Relaxed crystal structures

Cr3Nb5Se20 (Pm), relaxed in r2SCAN+rVV10:
{"group": "Pm", "cell": {"a": 9.266, "b": 3.529, "c": 18.837, "beta": 90.51}, "sites": [["Cr", "1a", 0, 0, 0], ["Cr", "1a", 0.4847, 0, 0.5072], ["Cr", "1b", 0.7496, 0.5, 0.6086], ["Nb", "1a", 0.0463, 0, 0.7324], ["Nb", "1a", 0.5203, 0, 0.2472], ["Nb", "1b", 0.1919, 0.5, 0.3798], ["Nb", "1b", 0.2293, 0.5, 0.1006], ["Nb", "1b", 0.7223, 0.5, 0.8705], ["Se", "1a", 0.0371, 0, 0.1336], ["Se", "1a", 0.0252, 0, 0.3125], ["Se", "1a", 0.0115, 0, 0.4377], ["Se", "1a", 0.4373, 0, 0.1057], ["Se", "1a", 0.4033, 0, 0.3793], ["Se", "1a", 0.5498, 0, 0.8045], ["Se", "1a", 0.5444, 0, 0.9293], ["Se", "1a", 0.5641, 0, 0.6338], ["Se", "1a", 0.9345, 0, 0.8702], ["Se", "1a", 0.9433, 0, 0.5964], ["Se", "1b", 0.1966, 0.5, 0.9725], ["Se", "1b", 0.2241, 0.5, 0.6728], ["Se", "1b", 0.216, 0.5, 0.7981], ["Se", "1b", 0.2901, 0.5, 0.5169], ["Se", "1b", 0.3068, 0.5, 0.244], ["Se", "1b", 0.6698, 0.5, 0.4822], ["Se", "1b", 0.7, 0.5, 0.1895], ["Se", "1b", 0.6902, 0.5, 0.3144], ["Se", "1b", 0.8346, 0.5, 0.7363], ["Se", "1b", 0.8125, 0.5, 0.0101]]}

NbSe2 (P63/mmc), relaxed in r2SCAN+rVV10:
{"group": "P6_3/mmc", "cell": {"a": 3.475, "c": 12.812}, "sites": [["Nb", "2b", 0, 0, 0.25], ["Se", "4f", "1/3", "2/3", 0.12]]}

NbSe2 (P-62c), relaxed in r2SCAN+rVV10:
{"group": "P-62c", "cell": {"a": 9.185, "c": 13.423}, "sites": [["Nb", "2b", 0, 0, 0.25], ["Nb", "6h", 0.4285, 0.1423, 0.25], ["Nb", "6h", 0.2874, 0.4294, 0.25], ["Se", "4f", "1/3", "2/3", 0.1251], ["Se", "12i", 0.7608, 0.8106, 0.1262], ["Se", "12i", 0.6197, 0.0963, 0.1253]]}

NbSe2 (P-62c), relaxed in r2SCAN+rVV10:
{"group": "P-62c", "cell": {"a": 12.516, "c": 13.429}, "sites": [["Nb", "2b", 0, 0, 0.25], ["Nb", "6h", 0.3085, 0.0772, 0.25], ["Nb", "6h", 0.6153, 0.1537, 0.25], ["Nb", "6h", 0.23, 0.307, 0.25], ["Nb", "6h", 0.1545, 0.538, 0.25], ["Se", "4f", "1/3", "2/3", 0.1251], ["Se", "12i", 0.6418, 0.7438, 0.1253], ["Se", "12i", 0.9475, 0.82, 0.1258], ["Se", "12i", 0.5635, 0.9732, 0.1266], ["Se", "12i", 0.4878, 0.2056, 0.1254]]}

NbSe2 (P-62c), no spin, relaxed in r2SCAN+rVV10:
{"group": "P-62c", "cell": {"a": 9.164, "c": 13.276}, "sites": [["Nb", "2b", 0, 0, 0.25], ["Nb", "6h", 0.4279, 0.1354, 0.25], ["Nb", "6h", 0.2902, 0.4407, 0.25], ["Se", "4f", "1/3", "2/3", 0.1184], ["Se", "12i", 0.7599, 0.8126, 0.1259], ["Se", "12i", 0.624, 0.0973, 0.1256]]}

NbSe2 (R3m), relaxed in r2SCAN+rVV10:
{"group": "R3m", "cell": {"a": 3.473, "c": 19.38}, "sites": [["Nb", "3a", 0, 0, 0], ["Se", "3a", 0, 0, 0.2474], ["Se", "3a", 0, 0, 0.4196]]}

NbSe2 (P63/mmc), relaxed in r2SCAN+rVV10:
{"group": "P6_3/mmc", "cell": {"a": 3.481, "c": 25.187}, "sites": [["Nb", "2a", 0, 0, 0], ["Nb", "2b", 0, 0, 0.25], ["Se", "4f", "1/3", "2/3", 0.0655], ["Se", "4f", "1/3", "2/3", 0.6842]]}
